Relaxed point defects in Ag2F2SSr2Se (P4/nmm)

Each is one defect in a periodic cell, named by the atoms that it adds and removes. Nearby atoms may have rearranged, and its site needn't be the most stable one. Unless it was free, the lattice is the bulk crystal's, which may come from another functional.

O in place of one F atom (Ag32F31OS16Se16Sr32, charge -1), loosely relaxed in r2SCAN+rVV10:
128
Lattice="8.1857 8.1857 0 -8.1857 8.1857 0 0 0 18.2774" pbc="T T T"
Ag -5.117 5.124 0.026
Ag -1.027 5.121 0
Ag 3.07 5.109 0.025
Ag -5.115 9.217 0.037
Ag 3.072 9.207 -0.001
Ag -1.018 13.303 0
S 0.982 1.02 1.689
S -3.063 5.105 1.716
S 1.018 5.124 1.716
S 5.122 5.124 1.716
S -3.025 9.207 1.689
S 1.039 9.207 1.722
S 5.102 9.207 1.722
S 1.019 13.29 1.715
Sr -1.03 3.076 3.056
Sr 3.07 7.145 3.071
Sr -1.014 7.153 3.056
Sr -5.116 7.252 3.145
Sr -5.115 11.163 3.146
Sr -1.014 11.262 3.058
Sr 3.07 11.27 3.071
Sr -1.03 15.34 3.057
F -1.014 9.207 4.432
F 7.155 9.208 4.432
F 0.964 3.126 4.453
F -1.023 5.115 4.463
F 3.07 5.12 4.481
F -3.009 7.103 4.452
F 1.025 7.161 4.459
F 5.115 7.161 4.459
O -5.116 9.207 4.46
F 3.071 9.208 4.459
F -3.009 11.312 4.454
F 1.025 11.254 4.46
F 5.115 11.255 4.459
F -1.022 13.301 4.463
F 3.071 13.296 4.481
F 0.964 15.289 4.454
Sr -7.078 9.207 5.769
Sr -3.155 9.208 5.768
Sr 1.009 9.207 5.847
Sr 5.133 9.208 5.847
Sr -3.065 5.112 5.862
Sr 1.019 5.118 5.861
Sr -3.065 13.303 5.862
Sr 1.019 13.298 5.861
Se -1.023 3.061 7.291
Se 3.07 3.102 7.312
Se -5.116 7.128 7.314
Se -1.023 7.168 7.29
Se 3.069 7.177 7.286
Se 7.163 7.169 7.29
Se -1.022 11.248 7.291
Se 3.07 11.239 7.286
Ag -1.021 1.022 9.144
Ag -3.066 3.07 9.132
Ag 1.021 3.066 9.137
Ag -1.022 5.115 9.14
Ag -7.165 7.164 9.137
Ag -3.067 7.162 9.137
Ag 1.021 7.16 9.132
Ag 5.119 7.16 9.132
Ag -5.116 9.207 9.129
Ag -1.025 9.207 9.144
Ag -3.066 11.252 9.137
Ag 1.02 11.256 9.132
Ag -1.023 13.301 9.141
Ag 3.069 5.119 9.159
Ag 3.07 9.208 9.156
Ag 3.07 13.296 9.159
Se 1.023 1.022 11.01
Se -3.064 5.11 11.014
Se 1.019 5.12 11.014
Se -3.069 9.207 11.009
Se 1.025 9.21 11.009
Se 5.115 9.21 11.008
Se -3.066 13.304 11.015
Se 1.022 13.297 11.014
Sr -1.021 3.068 12.422
Sr -5.115 7.162 12.419
Sr -1.024 7.162 12.422
Sr 3.07 7.161 12.42
Sr 7.164 7.162 12.422
Sr -5.116 11.254 12.418
Sr -1.024 11.254 12.422
Sr 3.07 11.255 12.42
F -1.021 1.022 13.817
F -3.07 3.069 13.815
F 1.025 3.068 13.816
F -5.115 5.116 13.817
F -1.023 5.115 13.818
F 3.07 5.114 13.818
F -7.16 7.162 13.816
F -3.071 7.162 13.816
F 1.025 7.162 13.814
F 5.116 7.162 13.815
F -5.115 9.208 13.818
F -1.024 9.208 13.817
F 3.07 9.208 13.815
F -3.071 11.254 13.816
F 1.025 11.254 13.815
F -1.022 13.301 13.818
Sr -3.071 5.115 15.212
Sr 1.025 5.115 15.212
Sr 5.116 5.115 15.212
Sr -7.161 9.208 15.215
Sr -3.07 9.208 15.215
Sr 1.024 9.208 15.209
Sr 5.116 9.208 15.209
Sr 1.025 13.301 15.212
S -1.027 3.07 16.527
S -5.115 7.161 16.541
S -1.018 7.159 16.528
S 3.071 7.16 16.535
S 7.16 7.159 16.528
S -5.115 11.253 16.54
S -1.018 11.255 16.528
S 3.071 11.254 16.535
Ag -3.073 3.074 18.267
Ag 1.023 3.078 18.273
Ag -7.156 7.163 18.272
Ag -3.078 7.162 18.272
Ag 1.026 7.159 18.268
Ag 5.117 7.158 18.267
Ag -1.013 9.208 18.267
Ag 7.152 9.211 18.267
Ag -3.07 11.263 18.273
Ag 1.027 11.256 18.266
